Relaxed structures: Ni2Ge on CdSe(0001)

The contact is strained to fit the semiconductor's face, in one or more orientations, and the learned potential PET-MAD chose the terminations. DFT then relaxed each cell, with the semiconductor's middle held.

A periodic cell with two interfaces (Cd28Ge26Ni52Se32), relaxed in r2SCAN:
138
Lattice="0 7.5277 0 -8.6923 0 0 4.1343 -0.6313 40.995" pbc="T T T"
Se -4.346 2.509 1.332
Se 0 2.509 1.332
Se -6.519 6.273 1.332
Se -2.173 6.273 1.332
Cd -4.346 0 2.212
Cd 0 0 2.212
Cd -6.519 3.764 2.212
Cd -2.173 3.764 2.212
Se -4.346 0 4.877
Se 0 0 4.877
Se -6.519 3.764 4.877
Se -2.173 3.764 4.877
Cd -4.346 2.509 5.757
Cd 0 2.509 5.757
Cd -6.519 6.273 5.757
Cd -2.173 6.273 5.757
Se -4.45 2.483 8.384
Se -2.016 6.273 8.405
Se -0.094 2.452 8.473
Se -6.533 6.302 8.486
Cd -4.258 -0.072 9.122
Cd -6.629 3.771 9.127
Cd -2.251 3.767 9.258
Cd 0.031 0.011 9.614
Se -3.447 4.098 11.621
Se -3.537 0.334 11.676
Se 0.283 0.297 12.277
Se 0.359 4.077 12.312
Ni -3.914 2.25 13.092
Ni -3.881 5.952 13.123
Ni -1.829 0.307 13.264
Ni -1.791 4.086 13.254
Ge -5.183 0.326 13.623
Ni -0.053 2.187 13.61
Ge -5.224 4.095 13.635
Ni -0.049 5.959 13.624
Ni 1.436 0.313 14.484
Ni 1.391 4.074 14.48
Ge -2.16 2.205 14.716
Ge -2.146 5.959 14.745
Ni -3.452 0.318 15.22
Ni -5.485 2.195 15.212
Ni -3.469 4.087 15.2
Ni -5.483 5.971 15.213
Ni -0.873 0.324 15.586
Ni -0.899 4.074 15.611
Ge 0.861 2.189 15.798
Ge 0.87 5.967 15.801
Ge -5.242 0.313 16.734
Ge -5.25 4.083 16.72
Ni -3.513 2.204 16.952
Ni -3.519 5.96 16.969
Ni 1.064 0.314 17.316
Ni 1.061 4.081 17.296
Ni -0.852 2.193 17.405
Ni -0.859 5.966 17.388
Ge -2.235 0.319 17.624
Ge -2.234 4.079 17.631
Ni -5.941 2.198 17.902
Ni -5.933 5.96 17.926
Ni -4.232 0.312 18.883
Ni -4.25 4.081 18.866
Ge 0.743 2.201 19.116
Ge 0.728 5.965 19.102
Ni -0.627 0.32 19.344
Ni -0.626 4.08 19.342
Ni -2.56 2.215 19.401
Ni -2.549 5.947 19.402
Ni -6.682 0.305 19.795
Ni -6.692 4.1 19.797
Ge -4.939 2.202 20.062
Ge -4.916 5.956 20.088
Ge -2.394 0.334 20.878
Ge -2.358 4.065 20.932
Ni -0.62 2.208 21.144
Ni -0.608 5.969 21.141
Ni -4.735 0.334 21.547
Ni 1.969 2.223 21.582
Ni -4.742 4.059 21.562
Ni 2.018 5.953 21.626
Ge 0.656 0.316 21.877
Ge 0.623 4.096 21.924
Ni -3.025 5.967 22.098
Ni -3.003 2.193 22.19
Ni -1.375 0.361 23
Ni -1.401 4.079 23.103
Ge -5.108 2.193 23.28
Ge -5.02 5.946 23.345
Ni 2.292 0.251 23.537
Ni 0.291 2.194 23.602
Ni 2.223 4.16 23.644
Ni 0.298 6.002 23.65
Ni -3.708 0.324 23.946
Ni -3.77 4.023 23.918
Ge -2.022 6.051 24.283
Ge -2.079 2.145 24.457
Ge 0.552 0.249 25.196
Ni 2.188 2.177 25.207
Ge 0.374 4.152 25.21
Ni -1.969 4.19 25.73
Ni -3.865 5.918 25.73
Ge -5.267 0.244 25.762
Ni -3.986 2.178 25.847
Ge -5.239 4.07 25.81
Ni 1.946 5.868 25.768
Ni -0.337 2.143 26.039
Se -2.45 5.551 27.808
Se 1.803 5.627 28.177
Se -4.341 1.865 28.262
Se -0.24 1.905 28.33
Cd 2.063 3.065 28.978
Cd -4.604 6.801 28.955
Cd -0.398 6.874 28.961
Cd -2.319 3.27 29.2
Se 1.979 3.133 31.68
Se -4.576 6.888 31.65
Se -0.24 6.89 31.661
Se -2.373 3.169 31.832
Cd -4.567 1.864 32.558
Cd -0.177 1.866 32.555
Cd 1.942 5.641 32.552
Cd -2.405 5.702 32.592
Se -4.558 1.878 35.238
Se -0.212 1.878 35.238
Se -2.385 5.642 35.238
Se 1.961 5.642 35.238
Cd -2.385 3.133 36.118
Cd 1.961 3.133 36.118
Cd -4.558 6.896 36.118
Cd -0.212 6.896 36.118
Se -2.385 3.133 38.783
Se 1.961 3.133 38.783
Se -4.558 6.896 38.783
Se -0.212 6.896 38.783
Cd -4.558 1.878 39.663
Cd -0.212 1.878 39.663
Cd -2.385 5.642 39.663
Cd 1.961 5.642 39.663

A periodic cell with two interfaces (Cd49Ge60Ni123Se55), relaxed in r2SCAN:
287
Lattice="0 7.5277 0 -15.2114 -3.7639 0 4.0857 -2.2373 45.3155" pbc="T T T"
Se -10.865 -1.255 1.332
Se -6.519 -1.255 1.332
Se -13.038 2.509 1.332
Se -8.692 2.509 1.332
Se -4.346 2.509 1.332
Se 0 2.509 1.332
Se -2.173 6.273 1.332
Cd -13.038 0 2.212
Cd -8.692 0 2.212
Cd -4.346 0 2.212
Cd 0 0 2.212
Cd -10.865 3.764 2.212
Cd -6.519 3.764 2.212
Cd -2.173 3.764 2.212
Se -13.038 0 4.877
Se -8.692 0 4.877
Se -4.346 0 4.877
Se 0 0 4.877
Se -10.865 3.764 4.877
Se -6.519 3.764 4.877
Se -2.173 3.764 4.877
Cd -10.865 -1.255 5.757
Cd -6.519 -1.255 5.757
Cd -13.038 2.509 5.757
Cd -8.692 2.509 5.757
Cd -4.346 2.509 5.757
Cd 0 2.509 5.757
Cd -2.173 6.273 5.757
Se -10.71 -1.204 8.412
Se -6.35 -1.246 8.363
Se -13.17 2.539 8.431
Se -8.736 2.473 8.445
Se -2.314 6.266 8.378
Se -4.31 2.389 8.451
Se 0.045 2.506 8.466
Cd -6.488 3.748 9.007
Cd -10.923 3.779 9.125
Cd -12.967 -0.004 9.22
Cd -2.188 3.773 9.224
Cd -0.178 -0.025 9.349
Cd -8.476 -0.034 9.365
Cd -4.316 0.007 9.798
Se -6.651 0.414 11.523
Se -1.898 0.415 11.515
Se -11.816 -3.321 11.659
Se -11.813 0.398 11.653
Se -6.575 4.173 11.701
Se -2.134 4.155 11.902
Ni -5.686 -1.455 12.749
Ni -0.905 6.046 12.713
Ni -10.911 -1.451 12.833
Ni -10.943 2.288 12.825
Ni -5.741 2.29 12.825
Ni -0.914 2.293 12.759
Ge -4.295 4.162 13.294
Ge 0.391 4.165 13.289
Ge -9.707 -3.357 13.414
Ge -9.607 0.41 13.43
Ge 0.331 0.399 13.431
Ge -4.554 0.408 13.55
Ni -12.587 0.399 13.84
Ni -7.304 0.397 13.799
Ni -7.464 4.161 13.832
Ni -12.608 -3.368 13.867
Ni -2.252 0.395 13.885
Ni -9.117 -1.48 14.701
Ni -4.101 -1.529 14.741
Ni -9.144 2.287 14.701
Ni -4.09 2.324 14.75
Ni 0.882 2.308 14.656
Ni 0.875 6.014 14.652
Ge -11.926 -1.482 15.047
Ge -6.726 -1.509 15.01
Ge -11.922 2.277 15.045
Ge -6.755 2.302 15.032
Ge -1.732 2.38 15.006
Ge -1.732 5.934 14.989
Ni -10.605 -3.361 15.799
Ni -10.599 0.394 15.793
Ni -0.5 0.394 15.839
Ni -0.431 4.16 15.846
Ni -5.531 0.398 15.87
Ni -5.51 4.157 15.878
Ni -2.941 4.159 16.249
Ni -13.124 0.395 16.337
Ni -8.037 0.399 16.3
Ni -3.005 0.394 16.33
Ni -8.04 4.157 16.323
Ni -13.14 -3.37 16.35
Ge -9.342 -1.483 17.041
Ge -9.346 2.274 17.043
Ge 0.764 2.275 17.036
Ge 0.764 6.041 17.034
Ge -4.263 -1.506 17.09
Ge -4.261 2.294 17.096
Ni -11.679 -1.486 17.413
Ni -6.626 -1.487 17.412
Ni -1.586 -1.494 17.406
Ni -11.682 2.276 17.411
Ni -6.621 2.276 17.421
Ni -1.586 2.282 17.413
Ni -9.928 -3.368 18.308
Ni -9.938 0.395 18.309
Ni -4.864 0.392 18.334
Ni 0.193 0.393 18.31
Ni 0.213 4.158 18.328
Ni -4.881 4.159 18.362
Ge -12.272 -3.369 18.668
Ge -12.282 0.394 18.668
Ge -7.208 0.393 18.668
Ge -2.143 0.393 18.67
Ge -7.22 4.16 18.673
Ge -2.131 4.159 18.679
Ni -8.5 -1.482 19.377
Ni -3.422 -1.493 19.395
Ni -8.499 2.271 19.377
Ni -3.42 2.281 19.398
Ni 1.649 2.271 19.375
Ni 1.648 6.045 19.374
Ni -11.033 -1.49 19.965
Ni -5.967 -1.491 19.984
Ni -0.89 -1.489 19.973
Ni -11.034 2.275 19.965
Ni -5.966 2.276 19.985
Ni -0.889 2.274 19.974
Ge -9.741 -3.372 20.663
Ge -9.739 0.392 20.663
Ge -4.672 0.392 20.678
Ge 0.409 0.392 20.66
Ge -4.671 4.156 20.695
Ge 0.407 4.156 20.669
Ni -12.466 -3.373 21.029
Ni -12.464 0.39 21.029
Ni -7.403 0.391 21.032
Ni -2.333 0.391 21.032
Ni -7.408 4.155 21.036
Ni -2.331 4.156 21.042
Ni -9.16 -1.491 21.935
Ni -4.08 -1.486 21.944
Ni -9.16 2.273 21.934
Ni -4.081 2.268 21.945
Ni 0.992 2.272 21.933
Ni 0.991 6.037 21.932
Ge -11.882 -1.494 22.294
Ge -6.824 -1.493 22.304
Ge -1.744 -1.489 22.296
Ge -11.883 2.274 22.294
Ge -6.824 2.274 22.305
Ge -1.745 2.27 22.297
Ni -10.586 -3.374 22.996
Ni -10.59 0.39 22.999
Ni -5.525 0.389 22.995
Ni -0.445 0.39 22.987
Ni -5.52 4.154 23.003
Ni -0.449 4.154 22.993
Ni -8.057 -3.374 23.599
Ni -8.056 0.389 23.586
Ni -2.989 0.39 23.59
Ni 2.085 0.389 23.585
Ni -2.991 4.155 23.59
Ni 2.086 4.153 23.576
Ge -9.349 -1.497 24.298
Ge -4.281 -1.49 24.3
Ge 0.797 -1.491 24.29
Ge -9.348 2.276 24.297
Ge -4.281 2.271 24.302
Ge 0.796 2.268 24.291
Ni -11.686 -1.506 24.646
Ni -1.542 -1.49 24.644
Ni -11.686 2.282 24.645
Ni -1.543 2.27 24.645
Ni -6.62 -1.502 24.656
Ni -6.619 2.282 24.654
Ni -9.94 0.389 25.543
Ni -4.898 0.39 25.546
Ni 0.198 0.388 25.55
Ni 0.192 4.153 25.536
Ni -9.95 -3.375 25.565
Ni -4.88 4.155 25.559
Ge -12.285 -3.376 25.945
Ge -12.283 0.388 25.879
Ge -7.23 0.39 25.897
Ge -2.139 0.39 25.912
Ge -2.154 4.154 25.897
Ge -7.218 -3.374 25.953
Ni -8.527 -1.496 26.626
Ni -3.46 -1.475 26.621
Ni 1.621 -1.49 26.611
Ni -8.526 2.275 26.625
Ni -3.459 2.255 26.622
Ni 1.62 2.263 26.612
Ni -11.058 -1.517 27.179
Ni -5.995 -1.498 27.189
Ni -0.921 -1.505 27.178
Ni -11.057 2.289 27.175
Ni -5.996 2.284 27.183
Ni -0.921 2.278 27.177
Ge -9.764 -3.375 27.944
Ge -9.766 0.385 27.903
Ge -4.68 0.391 27.911
Ge 0.372 0.381 27.918
Ge -4.729 4.157 27.932
Ge 0.41 4.151 27.886
Ni -12.448 0.378 28.195
Ni -7.389 0.384 28.219
Ni -2.324 0.381 28.244
Ni -2.402 4.156 28.195
Ni -12.518 -3.386 28.311
Ni -7.45 -3.362 28.322
Ni -9.153 -1.484 29.173
Ni -4.141 -1.514 29.192
Ni 0.999 -1.501 29.155
Ni -9.174 2.257 29.167
Ni -4.144 2.296 29.188
Ni 0.982 2.263 29.154
Ge -11.905 -1.483 29.637
Ge -6.837 -1.493 29.647
Ge -11.888 2.229 29.636
Ge -6.831 2.283 29.599
Ge -1.791 2.292 29.637
Ge -1.805 -1.524 29.667
Ni -10.7 -3.387 30.13
Ni -0.563 0.375 30.122
Ni -0.415 4.15 30.052
Ni -5.578 -3.37 30.21
Ni -10.532 0.361 30.186
Ni -5.55 0.389 30.158
Ni -8.055 0.429 30.54
Ni 2.029 4.141 30.471
Ni -3.114 0.403 30.552
Ni -2.992 4.144 30.557
Se -11.029 -3.433 32.448
Se -6.589 -3.444 32.398
Se -9.355 0.214 32.377
Se -4.572 0.271 32.37
Se -0.159 0.36 32.423
Se 1.79 4.108 32.721
Se -2.447 4.101 32.765
Cd -6.95 1.504 32.981
Cd -8.809 -2.271 33.266
Cd -2.353 1.525 33.345
Cd 2.018 1.561 33.37
Cd -4.619 -2.148 33.537
Cd -0.326 -2.046 33.467
Cd -11.306 1.709 33.494
Se -6.804 1.512 35.78
Se -8.92 -2.236 35.957
Se -2.458 1.516 36.019
Se 1.927 1.521 36.039
Se -0.262 -2.208 36.115
Se -11.091 1.537 36.111
Se -4.643 -2.213 36.161
Cd -6.817 -3.577 36.877
Cd -11.09 -3.455 36.901
Cd -8.871 0.262 36.882
Cd -4.68 0.339 36.891
Cd -0.271 0.311 36.914
Cd -2.44 4.029 36.892
Cd 1.924 4.036 36.896
Se -11.126 -3.492 39.559
Se -6.78 -3.492 39.559
Se -8.953 0.272 39.559
Se -4.607 0.272 39.559
Se -0.26 0.272 39.559
Se -2.434 4.036 39.559
Se 1.913 4.036 39.559
Cd -8.953 -2.237 40.439
Cd -4.607 -2.237 40.439
Cd -0.26 -2.237 40.439
Cd -11.126 1.527 40.439
Cd -6.78 1.527 40.439
Cd -2.434 1.527 40.439
Cd 1.913 1.527 40.439
Se -8.953 -2.237 43.103
Se -4.607 -2.237 43.103
Se -0.26 -2.237 43.103
Se -11.126 1.527 43.103
Se -6.78 1.527 43.103
Se -2.434 1.527 43.103
Se 1.913 1.527 43.103
Cd -11.126 -3.492 43.983
Cd -6.78 -3.492 43.983
Cd -2.434 -3.492 43.983
Cd -8.953 0.272 43.983
Cd -4.607 0.272 43.983
Cd -0.26 0.272 43.983
Cd 1.913 4.036 43.983

A periodic cell with two interfaces (Cd35Ge40Ni82Se39), relaxed in r2SCAN:
196
Lattice="0 7.5277 0 -10.8653 -3.7639 0 -1.6252 -2.1713 44.869" pbc="T T T"
Se -10.865 -1.255 1.332
Se -6.519 -1.255 1.332
Se -8.692 2.509 1.332
Se -4.346 2.509 1.332
Se -2.173 6.273 1.332
Cd -10.865 -3.764 2.212
Cd -8.692 0 2.212
Cd -4.346 0 2.212
Cd -6.519 3.764 2.212
Cd -2.173 3.764 2.212
Se -10.865 -3.764 4.877
Se -8.692 0 4.877
Se -4.346 0 4.877
Se -6.519 3.764 4.877
Se -2.173 3.764 4.877
Cd -10.865 -1.255 5.757
Cd -6.519 -1.255 5.757
Cd -8.692 2.509 5.757
Cd -4.346 2.509 5.757
Cd -2.173 6.273 5.757
Se -10.865 -1.297 8.395
Se -4.392 2.479 8.386
Se -6.665 -1.264 8.465
Se -8.569 2.524 8.466
Se -2.189 6.28 8.472
Cd -2.195 3.716 8.998
Cd -10.807 -3.83 9.249
Cd -4.448 -0.054 9.196
Cd -8.777 0.048 9.454
Cd -6.463 3.811 9.541
Se -10.272 0.468 11.687
Se -4.889 4.164 11.715
Se -10.254 -3.355 11.812
Se -4.805 0.426 11.81
Ni -9.371 -1.433 12.923
Ni -3.99 -1.485 12.999
Ni -9.381 2.301 12.99
Ni -3.937 2.329 12.95
Ge -8.089 0.425 13.504
Ge -2.663 0.41 13.481
Ge -8.047 4.186 13.49
Ge -2.597 4.181 13.497
Ni -11.264 -3.356 13.884
Ni -11.174 0.408 13.884
Ni -5.819 0.407 13.902
Ni -5.768 4.177 13.869
Ni -2.053 2.29 14.738
Ni -2.062 6.058 14.742
Ni -7.522 -1.467 14.75
Ni -7.481 2.302 14.753
Ge -10.523 -1.481 15.063
Ge -5.137 -1.471 15.098
Ge -10.558 2.299 15.091
Ge -5.102 2.292 15.073
Ni -9.12 -3.363 15.758
Ni -9.121 0.422 15.776
Ni -3.686 0.408 15.755
Ni -3.684 4.179 15.754
Ni -6.383 0.409 16.412
Ni -0.943 0.412 16.404
Ni -6.375 4.178 16.394
Ni -0.947 4.172 16.403
Ge -7.83 -1.472 17.029
Ge -7.831 2.291 17.027
Ge -2.399 2.291 17.015
Ge -2.399 6.056 17.019
Ni -10.181 -1.473 17.364
Ni -4.748 -1.475 17.385
Ni -10.182 2.29 17.382
Ni -4.75 2.292 17.371
Ni -8.43 -3.353 18.263
Ni -8.438 0.408 18.269
Ni -3.005 0.411 18.259
Ni -3.006 4.172 18.256
Ge -10.783 -3.353 18.612
Ge -10.79 0.405 18.612
Ge -5.353 0.41 18.62
Ge -5.357 4.169 18.617
Ni -6.793 -1.477 19.216
Ni -6.795 2.287 19.215
Ni -1.362 2.286 19.203
Ni -1.36 6.054 19.205
Ni -9.52 -1.475 19.945
Ni -9.517 2.287 19.949
Ni -4.085 -1.475 19.957
Ni -4.089 2.288 19.953
Ge -8.082 -3.358 20.535
Ge -8.081 0.405 20.538
Ge -2.637 0.406 20.526
Ge -2.638 4.17 20.522
Ni -11.158 -3.356 20.889
Ni -11.161 0.407 20.893
Ni -5.738 0.408 20.895
Ni -5.738 4.171 20.894
Ni -7.474 -1.479 21.776
Ni -2.028 -1.478 21.763
Ni -7.472 2.291 21.776
Ni -2.028 2.29 21.762
Ge -10.553 -1.472 22.134
Ge -5.134 -1.477 22.14
Ge -10.555 2.286 22.136
Ge -5.132 2.291 22.141
Ni -9.118 -3.357 22.724
Ni -9.104 0.408 22.729
Ni -3.686 0.407 22.705
Ni -3.679 4.171 22.703
Ni -6.401 0.41 23.439
Ni -0.978 0.409 23.427
Ni -6.393 4.172 23.461
Ni -0.966 4.173 23.465
Ge -2.426 -1.478 24.031
Ge -2.424 2.294 24.03
Ge -7.834 -1.475 24.055
Ge -7.835 2.289 24.055
Ni -10.177 -1.455 24.401
Ni -4.768 -1.49 24.414
Ni -10.177 2.266 24.403
Ni -4.767 2.303 24.418
Ni -8.459 -3.358 25.285
Ni -8.436 0.407 25.301
Ni -3.042 0.409 25.256
Ni -3.05 4.171 25.266
Ge -10.806 -3.36 25.573
Ge -5.388 0.405 25.62
Ge -10.79 0.405 25.687
Ge -5.382 4.169 25.7
Ni -6.845 -1.506 26.245
Ni -6.845 2.311 26.249
Ni -1.39 2.295 26.205
Ni -1.394 6.038 26.205
Ni -9.559 -1.466 26.937
Ni -9.557 2.268 26.941
Ni -4.139 -1.471 26.959
Ni -4.146 2.287 26.979
Ge -2.543 0.405 27.493
Ge -2.667 4.168 27.537
Ge -8.123 -3.361 27.577
Ge -8.159 0.4 27.607
Ni -11.074 -3.373 27.82
Ni -5.84 0.401 27.828
Ni -11.226 0.405 27.965
Ni -5.821 4.166 27.972
Ni -7.532 -1.458 28.832
Ni -2.101 -1.498 28.782
Ni -7.553 2.259 28.843
Ni -2.099 2.305 28.785
Ge -10.624 -1.488 29.224
Ge -5.161 -1.46 29.218
Ge -5.195 2.26 29.234
Ge -10.616 2.284 29.251
Ni -3.725 0.411 29.435
Ni -9.238 -3.363 29.624
Ni -3.854 4.144 29.574
Ni -9.248 0.388 29.7
Ni -1.146 0.402 30.02
Ni -6.364 0.394 30.149
Se -8.21 -3.396 31.778
Se -3.756 4.139 31.918
Se -10.157 0.336 31.953
Se -1.673 0.382 32.214
Se -6.029 0.386 32.389
Cd -6.002 -2.237 32.802
Cd -1.53 5.314 32.778
Cd -10.249 -2.153 32.927
Cd -3.824 1.715 32.976
Cd -8.219 1.771 32.986
Se -5.971 -2.193 35.513
Se -1.623 5.343 35.497
Se -10.308 -2.157 35.591
Se -8.163 1.628 35.642
Se -3.79 1.606 35.642
Cd -5.981 0.318 36.415
Cd -1.609 0.309 36.425
Cd -10.346 0.357 36.447
Cd -3.793 4.129 36.443
Cd -8.13 -3.388 36.461
Se -8.144 -3.426 39.112
Se -10.317 0.338 39.112
Se -5.971 0.338 39.112
Se -1.625 0.338 39.112
Se -3.798 4.102 39.112
Cd -10.317 -2.171 39.992
Cd -5.971 -2.171 39.992
Cd -8.144 1.593 39.992
Cd -3.798 1.593 39.992
Cd -1.625 5.356 39.992
Se -10.317 -2.171 42.657
Se -5.971 -2.171 42.657
Se -8.144 1.593 42.657
Se -3.798 1.593 42.657
Se -1.625 5.356 42.657
Cd -8.144 -3.426 43.537
Cd -10.317 0.338 43.537
Cd -5.971 0.338 43.537
Cd -1.625 0.338 43.537
Cd -3.798 4.102 43.537
